Relaxed structures: Ba2P

Films of Ba2P with (001) faces were cut to different thicknesses. Each has the bulk's composition, and bare surfaces. The in-plane lattice was held at the bulk's, and all atoms relaxed.

Ba2P (Fd-3m), relaxed in PBEsol (GPAW):
{"group": "Fd-3m", "origin": 2, "cell": {"a": 13.145}, "sites": [["Ba", "32e", 0.01, 0.01, 0.24], ["P", "16c", 0, 0, 0]]}

Ba2P (Fd-3m), relaxed in PBEsol+D3(BJ)-ATM (our DFT code):
{"group": "Fd-3m", "origin": 2, "cell": {"a": 12.856}, "sites": [["Ba", "32e", 0.0079, 0.0079, 0.2421], ["P", "16c", 0, 0, 0]]}

Ba2P (Fd-3m), relaxed in r2SCAN+SOC (our DFT code):
{"group": "Fd-3m", "origin": 2, "cell": {"a": 13.387}, "sites": [["Ba", "32e", 0.0114, 0.0114, 0.2386], ["P", "16c", 0, 0, 0]]}

The (001) surface of Ba2P (Fd-3m), 6.6 Å film, relaxed in r2SCAN (our DFT code):
12
Lattice="9.4697 0 0 0 9.4697 0 0 0 16.5428" pbc="T T F"
Ba 2.044 4.735 6.574
Ba 7.426 4.735 6.574
Ba 2.069 0 6.676
Ba 7.401 0 6.676
P 0 2.433 6.769
P 0 7.037 6.769
P 2.433 0 9.774
P 7.037 0 9.774
Ba 0 2.069 9.867
Ba 0 7.401 9.867
Ba 4.735 2.044 9.969
Ba 4.735 7.426 9.969

The (001) surface of Ba2P (Fd-3m), 6.6 Å film, relaxed in PBEsol (GPAW):
12
Lattice="9.2947 0 0 0 9.2947 0 0 0 16.5428" pbc="T T F"
Ba 2.048 4.647 6.608
Ba 7.247 4.647 6.608
Ba 2.059 0 6.686
Ba 7.235 0 6.686
P 0 2.388 6.794
P 0 6.907 6.794
P 2.388 0 9.749
P 6.907 0 9.749
Ba 4.647 2.048 9.935
Ba 0 2.059 9.857
Ba 0 7.235 9.857
Ba 4.647 7.247 9.935

The (001) surface of Ba2P (Fd-3m), 6.6 Å film, relaxed in PBEsol+D3(BJ)-ATM (our DFT code):
12
Lattice="9.0902 0 0 0 9.0902 0 0 0 16.5428" pbc="T T F"
Ba 2.049 4.545 6.58
Ba 7.041 4.545 6.58
Ba 2.056 0 6.691
Ba 7.034 0 6.691
P 0 2.338 6.807
P 0 6.752 6.807
P 2.338 0 9.736
P 6.752 0 9.736
Ba 0 2.056 9.852
Ba 0 7.034 9.852
Ba 4.545 2.049 9.963
Ba 4.545 7.041 9.963

The (001) surface of Ba2P (Fd-3m), 6.6 Å film, relaxed in r2SCAN+SOC (our DFT code):
12
Lattice="9.4653 0 0 0 9.4653 0 0 0 16.5428" pbc="T T F"
Ba 2.044 4.733 6.573
Ba 7.421 4.733 6.573
Ba 2.069 0 6.676
Ba 7.396 0 6.676
P 0 2.432 6.769
P 0 7.033 6.769
P 2.432 0 9.774
P 7.033 0 9.774
Ba 0 2.069 9.866
Ba 0 7.396 9.866
Ba 4.733 2.044 9.97
Ba 4.733 7.421 9.97

The (001) surface of Ba2P (Fd-3m), 9.8 Å film, relaxed in r2SCAN (our DFT code):
18
Lattice="9.4697 0 0 0 9.4697 0 0 0 19.8198" pbc="T T F"
Ba 2.044 4.735 6.414
Ba 7.425 4.735 6.414
Ba 2.062 0 6.739
Ba 7.408 0 6.739
P 0 2.445 6.762
P 0 7.025 6.762
P 2.367 0 9.91
P 7.102 0 9.91
Ba 0 2.145 9.889
Ba 4.735 2.145 9.931
Ba 0 7.325 9.889
Ba 4.735 7.325 9.931
Ba 2.673 0 13.081
Ba 6.796 0 13.081
P 4.735 2.445 13.058
P 4.735 7.025 13.058
Ba 2.691 4.735 13.406
Ba 6.779 4.735 13.406

The (001) surface of Ba2P (Fd-3m), 9.8 Å film, relaxed in PBEsol (GPAW):
18
Lattice="9.2947 0 0 0 9.2947 0 0 0 19.8198" pbc="T T F"
Ba 2.042 4.647 6.472
Ba 7.253 4.647 6.472
Ba 2.048 0 6.781
Ba 7.246 0 6.781
P 0 2.401 6.816
P 0 6.894 6.816
P 2.324 0 9.91
P 6.971 0 9.91
Ba 0 2.143 9.91
Ba 4.647 2.143 9.91
Ba 0 7.152 9.91
Ba 4.647 7.152 9.91
Ba 2.599 0 13.039
Ba 6.696 0 13.039
P 4.647 2.401 13.004
P 4.647 6.894 13.004
Ba 2.606 4.647 13.348
Ba 6.689 4.647 13.348

The (001) surface of Ba2P (Fd-3m), 9.8 Å film, relaxed in PBEsol+D3(BJ)-ATM (our DFT code):
18
Lattice="9.0902 0 0 0 9.0902 0 0 0 19.8198" pbc="T T F"
Ba 2.041 4.545 6.465
Ba 7.049 4.545 6.465
Ba 2.042 0 6.802
Ba 7.048 0 6.802
P 0 2.352 6.849
P 0 6.738 6.849
P 2.273 0 9.91
P 6.818 0 9.91
Ba 0 2.14 9.912
Ba 4.545 2.14 9.907
Ba 0 6.95 9.912
Ba 4.545 6.95 9.907
Ba 2.503 0 13.018
Ba 6.588 0 13.018
P 4.545 2.352 12.971
P 4.545 6.738 12.971
Ba 2.504 4.545 13.355
Ba 6.586 4.545 13.355

The (001) surface of Ba2P (Fd-3m), 9.8 Å film, relaxed in r2SCAN+SOC (our DFT code):
18
Lattice="9.4653 0 0 0 9.4653 0 0 0 19.8198" pbc="T T F"
Ba 2.046 4.733 6.419
Ba 7.42 4.733 6.419
Ba 2.06 0 6.742
Ba 7.405 0 6.742
P 0 2.444 6.758
P 0 7.021 6.758
P 2.366 0 9.91
P 7.099 0 9.91
Ba 0 2.148 9.886
Ba 4.733 2.148 9.934
Ba 0 7.317 9.886
Ba 4.733 7.317 9.934
Ba 2.672 0 13.078
Ba 6.793 0 13.078
P 4.733 2.444 13.061
P 4.733 7.021 13.061
Ba 2.687 4.733 13.401
Ba 6.778 4.733 13.401

The (001) surface of Ba2P (Fd-3m), 13.1 Å film, relaxed in PBEsol (GPAW):
24
Lattice="9.2947 0 0 0 9.2947 0 0 0 23.0968" pbc="T T F"
Ba 2.05 4.647 6.508
Ba 7.245 4.647 6.508
Ba 2.06 0 6.778
Ba 7.234 0 6.778
P 0 2.391 6.77
P 0 6.903 6.77
Ba 0 2.153 9.85
Ba 0 7.141 9.85
P 2.309 0 9.921
P 6.985 0 9.921
Ba 4.647 2.125 10.01
Ba 4.647 7.17 10.01
Ba 2.522 0 13.087
Ba 6.772 0 13.087
P 4.647 2.338 13.175
Ba 2.494 4.647 13.247
Ba 6.801 4.647 13.247
P 4.647 6.957 13.175
Ba 4.647 2.587 16.319
P 2.256 4.647 16.326
P 7.039 4.647 16.326
Ba 4.647 6.708 16.319
Ba 0 2.597 16.589
Ba 0 6.697 16.589

The (001) surface of Ba2P (Fd-3m), 13.1 Å film, relaxed in PBEsol+D3(BJ)-ATM (our DFT code):
24
Lattice="9.0902 0 0 0 9.0902 0 0 0 23.0968" pbc="T T F"
Ba 2.052 4.545 6.56
Ba 7.038 4.545 6.56
Ba 2.049 0 6.83
Ba 7.041 0 6.83
P 0 2.343 6.832
P 0 6.747 6.832
P 2.258 0 9.943
P 6.833 0 9.943
Ba 0 2.156 9.885
Ba 0 6.935 9.885
Ba 4.545 2.124 10.028
Ba 4.545 6.966 10.028
Ba 2.421 0 13.069
Ba 6.669 0 13.069
P 4.545 2.288 13.154
Ba 2.389 4.545 13.212
Ba 6.701 4.545 13.212
P 4.545 6.803 13.154
Ba 4.545 2.496 16.267
P 2.202 4.545 16.265
P 6.888 4.545 16.265
Ba 4.545 6.594 16.267
Ba 0 2.493 16.537
Ba 0 6.597 16.537

The (001) surface of Ba2P (Fd-3m), 13.1 Å film, relaxed in r2SCAN+SOC (our DFT code):
24
Lattice="9.4653 0 0 0 9.4653 0 0 0 23.0968" pbc="T T F"
Ba 2.051 4.733 6.419
Ba 7.414 4.733 6.419
Ba 2.074 0 6.709
Ba 7.391 0 6.709
P 0 2.434 6.697
P 0 7.031 6.697
Ba 0 2.156 9.807
Ba 0 7.309 9.807
P 2.359 0 9.897
P 7.106 0 9.897
Ba 4.733 2.131 9.998
Ba 4.733 7.335 9.998
Ba 2.602 0 13.099
Ba 6.863 0 13.099
P 4.733 2.374 13.2
P 4.733 7.092 13.2
Ba 2.577 4.733 13.29
Ba 6.889 4.733 13.29
Ba 4.733 2.659 16.388
P 2.298 4.733 16.4
P 7.167 4.733 16.4
Ba 4.733 6.806 16.388
Ba 0 2.682 16.678
Ba 0 6.784 16.678

The (001) surface of Ba2P (Fd-3m), 16.4 Å film, relaxed in r2SCAN (our DFT code):
30
Lattice="9.4697 0 0 0 9.4697 0 0 0 26.3738" pbc="T T F"
Ba 2.052 4.735 6.381
Ba 7.418 4.735 6.381
Ba 2.072 0 6.669
Ba 7.398 0 6.669
P 0 2.438 6.671
P 0 7.032 6.671
P 2.369 0 9.849
P 7.101 0 9.849
Ba 0 2.158 9.784
Ba 0 7.312 9.784
Ba 4.735 2.141 9.963
Ba 4.735 7.329 9.963
Ba 2.598 0 13.027
Ba 6.871 0 13.027
P 4.735 2.367 13.187
P 4.735 7.102 13.187
Ba 2.598 4.735 13.347
Ba 6.871 4.735 13.347
Ba 4.735 2.594 16.411
Ba 4.735 6.876 16.411
P 2.369 4.735 16.525
P 7.101 4.735 16.525
Ba 0 2.577 16.59
Ba 0 6.893 16.59
P 0 2.297 19.703
Ba 2.072 4.735 19.704
Ba 7.398 4.735 19.704
P 0 7.172 19.703
Ba 2.052 0 19.993
Ba 7.418 0 19.993

The (001) surface of Ba2P (Fd-3m), 16.4 Å film, relaxed in PBEsol (GPAW):
30
Lattice="9.2947 0 0 0 9.2947 0 0 0 26.3738" pbc="T T F"
Ba 2.049 4.647 6.486
Ba 7.246 4.647 6.486
Ba 2.06 0 6.758
Ba 7.235 0 6.758
P 0 2.392 6.766
P 0 6.903 6.766
Ba 0 2.153 9.846
Ba 0 7.142 9.846
P 2.325 0 9.89
P 6.97 0 9.89
Ba 4.647 2.142 9.998
Ba 4.647 7.153 9.998
Ba 2.523 0 13.03
Ba 6.772 0 13.03
P 4.647 2.324 13.187
P 4.647 6.971 13.187
Ba 2.523 4.647 13.344
Ba 6.772 4.647 13.344
Ba 4.647 2.506 16.376
Ba 4.647 6.789 16.376
Ba 0 2.494 16.527
P 2.325 4.647 16.484
P 6.97 4.647 16.484
Ba 0 6.8 16.527
P 0 2.255 19.608
Ba 2.06 4.647 19.616
Ba 7.235 4.647 19.616
P 0 7.039 19.608
Ba 2.049 0 19.888
Ba 7.246 0 19.888

The (001) surface of Ba2P (Fd-3m), 16.4 Å film, relaxed in PBEsol+D3(BJ)-ATM (our DFT code):
30
Lattice="9.0902 0 0 0 9.0902 0 0 0 26.3738" pbc="T T F"
Ba 2.048 4.545 6.577
Ba 7.042 4.545 6.577
Ba 2.047 0 6.856
Ba 7.043 0 6.856
P 0 2.346 6.88
P 0 6.744 6.88
Ba 0 2.146 9.936
Ba 0 6.944 9.936
P 2.271 0 9.952
P 6.819 0 9.952
Ba 4.545 2.135 10.051
Ba 4.545 6.955 10.051
Ba 2.426 0 13.055
Ba 6.664 0 13.055
P 4.545 2.273 13.187
P 4.545 6.818 13.187
Ba 2.426 4.545 13.319
Ba 6.664 4.545 13.319
Ba 4.545 2.41 16.323
Ba 4.545 6.68 16.323
Ba 0 2.399 16.438
P 2.271 4.545 16.422
P 6.819 4.545 16.422
Ba 0 6.691 16.438
P 0 2.199 19.493
Ba 2.047 4.545 19.518
Ba 7.043 4.545 19.518
P 0 6.891 19.493
Ba 2.048 0 19.797
Ba 7.042 0 19.797

The (001) surface of Ba2P (Fd-3m), 16.4 Å film, relaxed in r2SCAN+SOC (our DFT code):
30
Lattice="9.4653 0 0 0 9.4653 0 0 0 26.3738" pbc="T T F"
Ba 2.052 4.733 6.379
Ba 7.413 4.733 6.379
Ba 2.073 0 6.668
Ba 7.392 0 6.668
P 0 2.437 6.67
P 0 7.029 6.67
P 2.369 0 9.848
P 7.097 0 9.848
Ba 0 2.157 9.782
Ba 0 7.308 9.782
Ba 4.733 2.143 9.963
Ba 4.733 7.322 9.963
Ba 2.597 0 13.025
Ba 6.869 0 13.025
P 4.733 2.366 13.187
P 4.733 7.099 13.187
Ba 2.597 4.733 13.349
Ba 6.869 4.733 13.349
Ba 4.733 2.59 16.41
Ba 4.733 6.876 16.41
P 2.369 4.733 16.526
P 7.097 4.733 16.526
Ba 0 2.575 16.592
Ba 0 6.89 16.592
P 0 2.296 19.704
Ba 2.073 4.733 19.705
Ba 7.392 4.733 19.705
P 0 7.169 19.704
Ba 2.052 0 19.995
Ba 7.413 0 19.995
